Relaxed structures: Zn0.375Cd0.625Se/Zn0.5625Cd0.125Mg0.3125Se0.375Te0.625 on InP(001)

Each layer is strained to the substrate's lattice, and an alloy is one quasirandom cell.

Bulk Zn0.5625Cd0.125Mg0.3125Se0.375Te0.625, strained in its (001) plane (2 Cd, 5 Mg, 6 Se, 10 Te and 9 Zn atoms), relaxed in r2SCAN+rVV10:
32
Lattice="8.3226 0 0 0 8.3226 0 0 0 12.6291" pbc="T T T"
Zn 4.141 0.15 0.637
Zn 0.006 0.14 0.658
Zn 8.285 4.023 0.761
Cd 4.221 4.06 0.769
Te 6.227 0.125 2.18
Te 2.082 0.144 2.258
Se 6.362 4.034 2.301
Te 1.991 4.062 2.418
Cd 6.268 6.204 3.785
Mg 2.081 6.314 3.926
Mg 6.241 2.144 4.034
Zn 2.059 2.052 4.085
Se 0.039 2.04 5.513
Se 4.101 2.045 5.503
Te 0.002 6.271 5.669
Te 4.181 6.265 5.651
Zn 0.014 0.144 7.07
Zn 4.136 0.141 7.078
Mg 4.228 3.979 7.188
Mg 8.253 3.977 7.186
Te 6.248 0.125 8.629
Te 2.061 0.076 8.711
Se 6.244 3.986 8.762
Te 2.075 4.115 8.863
Mg 6.285 6.127 10.108
Zn 2.048 6.288 10.273
Zn 6.262 2.097 10.36
Zn 2.054 2.059 10.45
Se 4.181 2.028 11.713
Se 8.294 2.107 11.816
Te 4.147 6.33 11.795
Te 0.022 6.222 11.916

A superlattice of the two layers (19 Cd, 7 Mg, 33 Se, 15 Te and 22 Zn atoms), relaxed in r2SCAN:
96
Lattice="8.3226 0 0 0 8.3226 0 0 0 36.9545" pbc="T T T"
Zn 0.004 0.19 0.789
Cd 4.171 0.157 0.781
Cd 0.024 4.011 0.807
Cd 4.136 3.995 0.812
Se 1.972 0.182 2.26
Se 6.363 0.188 2.259
Se 2.08 4.03 2.44
Se 6.241 4.016 2.396
Cd 2.031 6.319 3.74
Cd 6.285 6.301 3.71
Zn 6.279 2.054 3.847
Zn 2.041 2.047 3.857
Se 4.162 1.961 5.145
Se 8.318 2.078 5.268
Se 4.166 6.362 5.261
Se 8.31 6.245 5.388
Zn 4.158 0.028 6.661
Zn 8.311 0.025 6.667
Cd 4.158 4.13 6.666
Zn 8.314 4.135 6.671
Se 2.074 0.01 7.993
Se 6.235 0.011 8
Se 1.956 4.169 8.126
Se 6.355 4.168 8.132
Cd 2.029 2.041 9.662
Cd 6.284 2.04 9.669
Cd 2.028 6.301 9.685
Cd 6.285 6.302 9.689
Se 4.155 2.072 11.193
Se 4.156 6.248 11.244
Se 8.32 1.957 11.327
Se 8.32 6.374 11.383
Zn 0.002 0.035 12.837
Cd 4.152 0.025 12.841
Cd 4.163 4.134 12.812
Cd 8.312 4.139 12.797
Se 1.957 0.087 14.318
Se 6.359 0.095 14.299
Se 2.072 4.058 14.403
Se 6.243 4.069 14.421
Zn 6.281 2.044 15.793
Zn 2.039 2.053 15.796
Cd 2.016 6.252 15.845
Cd 6.299 6.285 15.848
Se 4.161 1.972 17.078
Se 8.319 2.081 17.228
Se 4.155 6.327 17.355
Se 8.32 6.2 17.523
Zn 4.135 0.075 18.631
Zn 0.024 0.066 18.681
Cd 4.23 4.06 18.715
Zn 8.273 4.046 18.765
Te 6.225 0.111 20.164
Te 2.095 0.104 20.267
Se 6.346 4.024 20.281
Te 2.006 4.062 20.38
Cd 6.267 6.191 21.765
Mg 2.085 6.28 21.929
Zn 2.068 2.052 22.038
Mg 6.245 2.134 22.003
Se 0.044 2.03 23.466
Se 4.108 2.039 23.458
Te 4.187 6.247 23.633
Te 8.321 6.252 23.649
Zn 0.021 0.139 25.029
Zn 4.139 0.137 25.032
Mg 4.237 3.955 25.146
Mg 8.243 3.951 25.144
Te 6.25 0.138 26.576
Te 2.069 0.072 26.661
Se 6.243 3.989 26.713
Te 2.077 4.108 26.799
Mg 6.272 6.141 28.033
Zn 2.051 6.278 28.21
Zn 6.261 2.104 28.31
Zn 2.064 2.059 28.389
Se 4.184 2.035 29.667
Se 8.3 2.109 29.745
Te 4.148 6.33 29.733
Te 0.011 6.226 29.83
Zn 4.151 0.146 31.208
Zn 8.319 0.137 31.208
Zn 8.287 4.033 31.302
Cd 4.21 4.072 31.352
Te 2.075 0.137 32.799
Te 6.238 0.138 32.751
Se 6.379 4.046 32.847
Te 1.963 4.077 32.979
Cd 6.326 6.202 34.336
Mg 2.043 6.327 34.482
Zn 2.044 2.047 34.617
Mg 6.286 2.179 34.586
Se 4.114 2.093 35.936
Se 0.052 1.987 36.077
Te 4.186 6.223 36.125
Te 0.013 6.354 36.281
